Relaxed surfaces of Sc3S4Na (R-3m)

Miller indices refer to the conventional cell with roughly a = 3.7 Å, c = 37.2 Å. A slab's termination, or an adsorbate's site, needn't be the most stable one. Unless it was free, the lattice is the bulk crystal's, which may come from another functional.

A (01-18) slab (4 Na, 16 S and 12 Sc atoms), relaxed in PBEsol:
32
Lattice="3.6755 0 0 0 15.0993 0 0 0 23.1367" pbc="T T F"
S 0 3.518 7.332
Na 1.838 5.735 7.484
S 0 0.018 7.556
S 0 11.543 7.558
S 0 8.024 7.655
Sc 1.838 1.884 7.774
Sc 1.838 9.75 7.903
Sc 1.838 13.324 7.9
Na 0 3.98 10.145
S 1.838 1.83 10.211
Sc 0 11.6 10.235
Sc 0 0.014 10.257
S 1.838 6.104 10.289
Sc 0 7.85 10.283
S 1.838 9.732 10.331
S 1.838 13.357 10.342
S 0 0.049 12.848
S 0 7.895 12.795
S 0 11.52 12.806
S 0 4.323 12.925
Sc 1.838 6.138 12.88
Sc 1.838 9.652 12.902
Sc 1.838 13.401 12.853
Na 1.838 2.173 12.992
Sc 0 7.928 15.236
Sc 0 11.502 15.234
Sc 0 4.269 15.362
S 1.838 13.228 15.482
S 1.838 6.134 15.581
S 1.838 9.709 15.578
Na 0 0.417 15.652
S 1.838 2.634 15.805

A (0001) slab (2 Na, 8 S and 6 Sc atoms), relaxed in PBEsol:
16
Lattice="3.6755 0 0 0 6.3662 0 0 0 27.3876" pbc="T T F"
Na 0 6.356 7.775
S 1.838 1.08 9.306
S 0 4.223 9.314
Sc 0 2.144 10.715
Sc 1.838 5.28 10.717
S 0 0.003 12.211
S 1.838 3.178 12.222
Sc 1.838 1.061 13.694
Sc 0 4.244 13.694
S 0 2.119 15.176
S 1.838 5.31 15.165
Sc 1.838 3.208 16.671
Sc 0 6.344 16.672
S 1.838 1.042 18.082
S 0 4.266 18.074
Na 0 2.132 19.613

A (0 1 -1 11) slab (10 Na, 40 S and 30 Sc atoms), relaxed in PBEsol:
80
Lattice="7.351 0 0 1.8378 17.0927 0 0 0 26.5275" pbc="T T F"
Na 7.351 14.184 7.419
S 1.845 16.025 7.844
S 5.506 16.025 7.844
S 3.674 2.372 8.335
S 7.353 2.373 8.335
Sc 1.838 0.575 8.364
Sc 5.513 0.589 8.377
Sc 1.838 4.045 8.946
Sc 5.513 4.04 8.944
S 3.676 5.855 8.861
S 7.35 5.855 8.861
S 3.675 9.325 9.122
S 7.351 9.338 9.113
Sc 1.836 7.644 9.339
Sc 5.515 7.645 9.337
Na 1.866 11.412 9.684
Na 5.485 11.412 9.684
S 3.676 13.623 10.12
S 7.351 13.609 10.085
Sc 1.866 15.379 10.331
Sc 5.485 15.379 10.33
S 1.838 0.108 10.759
S 5.513 0.097 10.775
Sc 3.667 1.938 10.987
Sc 7.359 1.938 10.987
S 1.838 3.678 11.363
S 5.513 3.672 11.361
Sc 3.673 5.449 11.527
Sc 7.354 5.448 11.527
S 1.837 7.245 11.747
S 5.514 7.242 11.743
Na 3.676 9.358 11.994
Na 7.351 9.365 11.985
S 1.839 11.424 12.457
S 5.512 11.424 12.457
Sc 3.675 13.18 12.657
Sc 7.351 13.175 12.661
S 1.833 15.003 12.936
S 5.518 15.003 12.936
Sc 3.675 16.794 13.24
Sc 7.351 16.801 13.288
S 3.671 1.499 13.592
S 7.356 1.499 13.592
Sc 1.838 3.327 13.866
Sc 5.513 3.322 13.87
S 3.676 5.078 14.07
S 7.35 5.078 14.071
Na 1.838 7.137 14.543
Na 5.513 7.144 14.534
S 3.674 9.26 14.784
S 7.352 9.257 14.781
Sc 1.835 11.055 15
Sc 5.516 11.054 15.001
S 3.676 12.83 15.167
S 7.351 12.825 15.165
Sc 1.829 14.564 15.541
Sc 5.522 14.564 15.541
S 3.675 16.405 15.752
S 7.351 16.394 15.768
Sc 3.704 1.123 16.197
Sc 7.322 1.123 16.197
S 1.838 2.893 16.443
S 5.513 2.879 16.407
Na 3.704 5.091 16.843
Na 7.322 5.09 16.844
Sc 3.673 8.857 17.19
Sc 7.353 8.858 17.189
S 1.837 7.165 17.414
S 5.513 7.177 17.405
Sc 3.676 12.462 17.584
Sc 7.351 12.458 17.581
S 1.838 10.647 17.666
S 5.512 10.647 17.666
S 1.836 14.13 18.193
S 5.515 14.13 18.193
Sc 3.675 15.913 18.15
Sc 7.351 15.927 18.164
S 3.683 0.478 18.684
S 7.344 0.478 18.684
Na 1.838 2.318 19.108

A (01-15) slab (8 Na, 32 S and 24 Sc atoms), relaxed in PBEsol:
64
Lattice="7.351 0 0 1.8378 13.5678 0 0 0 26.6186" pbc="T T F"
Na 5.513 3.243 7.393
S 3.683 1.305 7.574
S 7.343 1.306 7.575
Sc 3.675 13.433 8.32
Sc 7.352 13.393 8.334
S 1.844 11.539 8.502
S 5.507 11.539 8.503
S 1.837 8.083 9.194
S 5.513 8.077 9.196
Sc 3.677 9.872 9.202
Sc 7.35 9.873 9.197
S 5.513 4.663 9.885
Sc 3.66 6.421 9.893
Sc 7.366 6.421 9.893
S 1.837 4.687 9.983
Na 3.626 2.467 10.204
Na 7.401 2.467 10.205
S 1.838 0.304 10.719
S 5.513 0.31 10.721
Sc 1.835 12.108 11.152
Sc 5.516 12.108 11.153
S 3.675 10.404 11.582
S 7.352 10.401 11.577
Sc 1.839 8.656 11.814
Sc 5.512 8.66 11.816
S 3.681 6.845 12.275
S 7.346 6.847 12.275
Sc 1.839 5.001 12.593
Sc 5.512 4.995 12.593
S 3.676 3.287 12.93
S 7.35 3.288 12.93
Na 1.837 1.181 13.313
Na 5.514 1.185 13.306
S 1.838 12.646 13.689
S 5.513 12.647 13.689
Sc 3.676 10.939 14.025
Sc 7.35 10.933 14.026
S 1.843 9.087 14.344
S 5.508 9.089 14.343
Sc 3.677 7.274 14.803
Sc 7.35 7.278 14.804
S 1.837 5.534 15.041
S 5.514 5.53 15.037
Sc 3.673 3.826 15.466
Sc 7.353 3.827 15.466
S 1.838 2.056 15.898
S 5.513 2.062 15.9
Na 5.563 13.467 16.415
Na 9.139 13.467 16.414
S 7.351 11.247 16.636
Sc 1.823 9.513 16.726
Sc 5.529 9.513 16.726
S 3.675 11.271 16.733
Sc 1.839 6.061 17.422
Sc 5.512 6.062 17.416
S 3.675 7.858 17.423
S 7.351 7.851 17.425
S 3.682 4.395 18.116
S 7.344 4.395 18.116
Sc 1.837 2.541 18.285
Sc 5.514 2.501 18.299
S 3.668 1.062 19.044
S 7.359 1.06 19.044
Na 3.676 12.691 19.225
